Relaxed surfaces of Fe2AlPt3 (P21/m)

Miller indices refer to the conventional cell with roughly a = 4.6 Å, b = 5.5 Å, c = 6.6 Å, beta = 93.9°. A slab's termination, or an adsorbate's site, needn't be the most stable one. Unless it was free, the lattice is the bulk crystal's, which may come from another functional.

A (001) slab (4 Al, 8 Fe and 12 Pt atoms, net moment 29.1 μB), relaxed in r2SCAN:
24
Lattice="4.5396 0 0 0 5.6155 0 0 0 25.4312" pbc="T T F"
Fe 1.637 1.404 7.117
Al 1.633 4.212 7.131
Pt 3.919 0.003 7.32
Pt 3.919 2.805 7.32
Pt 1.765 0.01 9.33
Pt 1.765 2.797 9.33
Fe 4.066 1.404 9.496
Fe 4.035 4.212 9.532
Fe 2.528 4.212 11.42
Al 2.455 1.404 11.54
Pt 0.25 0.001 11.731
Pt 0.25 2.807 11.731
Pt 2.713 2.809 13.701
Pt 2.713 5.614 13.701
Al 0.508 4.212 13.891
Fe 0.435 1.404 14.011
Fe 3.468 1.404 15.9
Fe 3.437 4.212 15.935
Pt 1.199 2.818 16.102
Pt 1.199 5.605 16.102
Pt 3.585 2.81 18.112
Pt 3.585 5.613 18.112
Al 1.33 1.404 18.3
Fe 1.326 4.212 18.314

A (121) slab (10 Al, 20 Fe and 30 Pt atoms, net moment 72.1 μB), relaxed in r2SCAN:
60
Lattice="8.328 0 0 2.8061 9.1365 0 0 0 23.3087" pbc="T T F"
Fe 2.93 2.303 7.099
Pt 6.945 0.04 7.229
Fe 5.543 2.31 7.157
Al 8.296 2.365 7.227
Pt 1.465 4.588 7.219
Fe 2.955 6.891 7.178
Fe 5.449 6.93 7.174
Al 8.396 6.856 7.17
Pt 4.211 4.613 7.341
Pt 6.997 9.12 7.321
Pt 1.397 0.169 7.374
Pt 6.965 4.649 7.358
Al 2.863 0.224 9.426
Fe 8.146 0.331 9.434
Pt 1.435 2.459 9.363
Pt 4.194 2.468 9.36
Fe 8.55 4.82 9.409
Pt 7.001 7.011 9.363
Pt 9.781 7.111 9.42
Fe 5.695 0.261 9.469
Pt 6.948 2.695 9.547
Fe 2.744 4.808 9.471
Al 5.498 4.9 9.464
Pt 4.197 7.227 9.497
Pt 1.423 0.685 11.555
Al 8.469 3.047 11.635
Fe 2.881 3.108 11.635
Pt 6.991 5.243 11.569
Fe 5.818 7.627 11.645
Pt 4.187 0.812 11.654
Fe 5.361 3.135 11.664
Pt 9.754 5.381 11.654
Pt 4.188 5.518 11.739
Al 2.711 7.714 11.673
Fe 8.298 7.654 11.673
Pt 6.95 0.94 11.753
Fe 2.679 1.364 13.84
Pt 6.982 3.535 13.811
Al 5.682 5.861 13.845
Fe 8.435 5.954 13.838
Pt 4.231 8.066 13.761
Fe 8.555 1.294 13.875
Al 5.51 1.401 13.883
Pt 1.398 3.65 13.889
Pt 4.179 3.751 13.945
Fe 2.629 5.941 13.9
Pt 6.985 8.294 13.949
Pt 9.745 8.302 13.945
Pt 6.976 1.455 15.934
Pt 4.182 1.641 15.988
Pt 4.214 6.112 15.951
Pt 6.969 6.148 15.968
Pt 1.428 1.585 16.079
Fe 5.73 3.832 16.134
Al 2.783 3.905 16.138
Fe 8.225 3.871 16.13
Pt 9.714 6.173 16.089
Al 2.884 8.397 16.081
Fe 5.636 8.451 16.151
Fe 8.249 8.458 16.21

A (20-1) slab (10 Al, 20 Fe and 30 Pt atoms, net moment 72.6 μB), relaxed in r2SCAN:
60
Lattice="5.6155 0 0 0 13.6741 0 0 0 23.44" pbc="T T F"
Fe 1.404 4.823 7.138
Fe 1.404 0.319 7.209
Fe 4.212 0.311 7.193
Al 4.212 4.826 7.161
Pt 0.005 7.083 7.334
Pt 2.803 7.083 7.334
Al 1.404 9.34 7.428
Pt 2.813 11.664 7.419
Pt 5.611 11.664 7.419
Pt 2.811 2.622 7.484
Pt 5.613 2.622 7.484
Fe 4.212 9.295 7.464
Pt 0.003 5.024 9.364
Pt 2.804 5.024 9.364
Pt 2.81 0.512 9.45
Pt 5.614 0.512 9.45
Fe 1.404 7.381 9.542
Fe 4.212 7.468 9.456
Fe 1.404 11.99 9.496
Al 4.212 11.962 9.503
Al 1.404 2.812 9.603
Fe 4.212 2.737 9.683
Pt -0.001 9.785 9.665
Pt 2.808 9.785 9.665
Al 4.212 5.743 11.528
Fe 1.404 5.815 11.469
Fe 4.212 1.182 11.671
Pt 0 7.995 11.72
Pt 2.808 7.995 11.72
Pt 2.812 12.465 11.67
Pt 5.611 12.465 11.67
Fe 1.404 1.135 11.769
Pt 0.005 3.526 11.77
Pt 2.803 3.526 11.77
Al 1.404 10.247 11.912
Fe 4.212 10.176 11.971
Pt 0.001 6.206 13.775
Pt 2.807 6.206 13.775
Al 4.212 13.179 13.837
Fe 1.404 13.253 13.757
Al 1.404 4.028 13.937
Fe 4.212 4 13.944
Fe 4.212 8.61 13.899
Pt 0.002 1.804 13.99
Pt 2.806 1.804 13.99
Fe 1.404 8.523 13.984
Pt 2.811 10.966 14.076
Pt 5.612 10.966 14.076
Pt 0.005 4.327 16.021
Pt 2.803 4.327 16.021
Fe 1.404 6.696 15.976
Al 4.212 6.65 16.012
Pt 0.003 13.369 15.956
Pt 2.805 13.369 15.956
Pt 2.813 8.908 16.106
Pt 5.611 8.908 16.106
Fe 1.404 2.005 16.247
Fe 4.212 1.997 16.231
Al 1.404 11.165 16.279
Fe 4.212 11.168 16.302

A (10-1) slab (6 Al, 12 Fe and 18 Pt atoms, net moment 42.1 μB), relaxed in r2SCAN:
36
Lattice="5.6155 0 0 0 7.7341 0 0 0 25.7319" pbc="T T F"
Fe 1.404 5.279 7.231
Pt 2.818 3.137 7.702
Pt 5.605 3.137 7.702
Al 1.404 1.161 8.47
Fe 4.212 1.062 8.581
Pt 0.026 6.707 8.891
Pt 2.782 6.707 8.891
Al 4.212 4.529 9.331
Fe 1.404 4.426 9.427
Pt 2.822 2.4 10.435
Pt 5.601 2.4 10.435
Fe 4.212 0.042 10.842
Fe 1.404 0.011 10.926
Pt 2.816 5.364 11.446
Pt 5.607 5.364 11.446
Al 1.404 3.404 12.409
Fe 4.212 3.362 12.522
Pt 0 1.178 12.866
Pt 2.808 1.178 12.866
Fe 1.404 6.729 13.21
Al 4.212 6.687 13.323
Pt 0.008 4.727 14.286
Pt 2.799 4.727 14.286
Fe 4.212 2.346 14.806
Fe 1.404 2.314 14.89
Pt 0.014 7.69 15.297
Pt 2.794 7.69 15.297
Fe 4.212 5.664 16.305
Al 1.404 5.562 16.4
Pt 2.833 3.383 16.841
Pt 5.59 3.383 16.841
Fe 1.404 1.294 17.151
Al 4.212 1.196 17.262
Pt 0.01 6.953 18.03
Pt 2.798 6.953 18.03
Fe 4.212 4.812 18.501
